Relaxed crystal structures

Sc2Hf3N5 (I4/mmm), relaxed in r2SCAN:
{"group": "I4/mmm", "cell": {"a": 3.189, "c": 22.569}, "sites": [["Hf", "2a", 0, 0, 0], ["N", "4e", 0, 0, 0.101], ["Sc", "4e", 0, 0, 0.2018], ["N", "4e", 0, 0, 0.3008], ["Hf", "4e", 0, 0, 0.3979], ["N", "2b", 0, 0, 0.5]]}

Sc3Hf4N8 (R-3m), relaxed in r2SCAN:
{"group": "R-3m", "cell": {"a": 6.365, "c": 15.607}, "sites": [["Sc", "9e", 0.5, 0, 0], ["Hf", "3b", 0, 0, 0.5], ["Hf", "9d", 0.5, 0, 0.5], ["N", "6c", 0, 0, 0.2485], ["N", "18h", 0.4954, 0.5046, 0.2444]]}

ScHfN2 (P4/nmm), relaxed in r2SCAN:
{"group": "P4/nmm", "origin": 2, "cell": {"a": 3.189, "c": 18.047}, "sites": [["Sc", "2c", 0.25, 0.25, 0.0612], ["N", "2c", 0.25, 0.25, 0.1884], ["Hf", "2c", 0.25, 0.25, 0.3089], ["N", "2c", 0.25, 0.25, 0.4357], ["Hf", "2c", 0.25, 0.25, 0.5619], ["N", "2c", 0.25, 0.25, 0.6888], ["Sc", "2c", 0.25, 0.25, 0.8166], ["N", "2c", 0.25, 0.25, 0.9376]]}

Sc6Hf8N15 (I4/m), relaxed in r2SCAN:
{"group": "I4/m", "cell": {"a": 7.124, "c": 13.427}, "sites": [["Sc", "8h", 0.3933, 0.2006, 0], ["Sc", "4e", 0, 0, 0.3381], ["Hf", "16i", 0.0987, 0.2952, 0.1608], ["N", "8h", 0.1042, 0.3138, 0], ["N", "2b", 0, 0, 0.5], ["N", "4e", 0, 0, 0.1723], ["N", "16i", 0.3985, 0.1969, 0.1676]]}

Sc5Hf6N12 (C2/m), relaxed in r2SCAN:
{"group": "C2/m", "cell": {"a": 9.035, "b": 8.991, "c": 7.071, "beta": 108.51}, "sites": [["Sc", "4e", 0.25, 0.25, 0], ["Sc", "2b", 0, 0.5, 0], ["Sc", "4i", 0.8344, 0, 0.3181], ["Hf", "4i", 0.3264, 0, 0.3226], ["Hf", "8j", 0.0802, 0.2436, 0.3208], ["N", "4i", 0.2636, 0, 0.0075], ["N", "4g", 0, 0.2579, 0], ["N", "4i", 0.091, 0, 0.3494], ["N", "4i", 0.5815, 0, 0.3365], ["N", "8j", 0.3333, 0.2484, 0.3331]]}

Sc4Hf7N12 (C2/m), relaxed in r2SCAN:
{"group": "C2/m", "cell": {"a": 9.044, "b": 9.02, "c": 7.073, "beta": 108.49}, "sites": [["Sc", "4e", 0.25, 0.25, 0], ["Hf", "2b", 0, 0.5, 0], ["Sc", "4i", 0.8367, 0, 0.3189], ["Hf", "4i", 0.3254, 0, 0.3254], ["Hf", "8j", 0.0812, 0.2429, 0.3241], ["N", "4i", 0.2648, 0, 0.0076], ["N", "4g", 0, 0.2591, 0], ["N", "4i", 0.0909, 0, 0.3486], ["N", "4i", 0.5811, 0, 0.3331], ["N", "8j", 0.3337, 0.2484, 0.334]]}

Sc5Hf6N12 (C2/m), relaxed in r2SCAN:
{"group": "C2/m", "cell": {"a": 5.524, "b": 9.569, "c": 10.561, "beta": 100.04}, "sites": [["Sc", "4g", 0, 0.3334, 0], ["Sc", "2d", 0, 0.5, 0.5], ["Sc", "4h", 0, 0.1679, 0.5], ["Hf", "4i", 0.7548, 0, 0.2462], ["Hf", "8j", 0.7456, 0.3364, 0.246], ["N", "4i", 0.3941, 0, 0.134], ["N", "8j", 0.3699, 0.3253, 0.134], ["N", "4i", 0.1241, 0, 0.373], ["N", "8j", 0.1242, 0.3334, 0.3724]]}

Sc5Hf6N12 (Cmcm), relaxed in r2SCAN:
{"group": "Cmcm", "cell": {"a": 3.155, "b": 10.53, "c": 32.296}, "sites": [["N", "4a", 0, 0, 0], ["Sc", "8f", 0, 0.6383, 0.0211], ["N", "8f", 0, 0.2753, 0.0429], ["Hf", "8f", 0, 0.9112, 0.0619], ["N", "8f", 0, 0.5424, 0.085], ["Sc", "8f", 0, 0.1831, 0.1048], ["N", "8f", 0, 0.8201, 0.1266], ["Hf", "8f", 0, 0.4515, 0.15], ["N", "8f", 0, 0.0892, 0.1677], ["Hf", "8f", 0, 0.7149, 0.1954], ["N", "8f", 0, 0.3537, 0.2069], ["Sc", "4c", 0, 0.9708, 0.25], ["N", "4c", 0, 0.6149, 0.25]]}

Hf11N12 (Cmcm), no spin, relaxed in r2SCAN:
{"group": "Cmcm", "cell": {"a": 3.149, "b": 10.548, "c": 32.382}, "sites": [["N", "4a", 0, 0, 0], ["Hf", "8f", 0, 0.6361, 0.0218], ["N", "8f", 0, 0.2747, 0.0415], ["Hf", "8f", 0, 0.909, 0.0643], ["N", "8f", 0, 0.547, 0.0853], ["Hf", "8f", 0, 0.1851, 0.1052], ["N", "8f", 0, 0.8163, 0.1294], ["Hf", "8f", 0, 0.4548, 0.1491], ["N", "8f", 0, 0.0908, 0.1694], ["Hf", "8f", 0, 0.7175, 0.1949], ["N", "8f", 0, 0.362, 0.2089], ["Hf", "4c", 0, 0.9663, 0.25], ["N", "4c", 0, 0.613, 0.25]]}
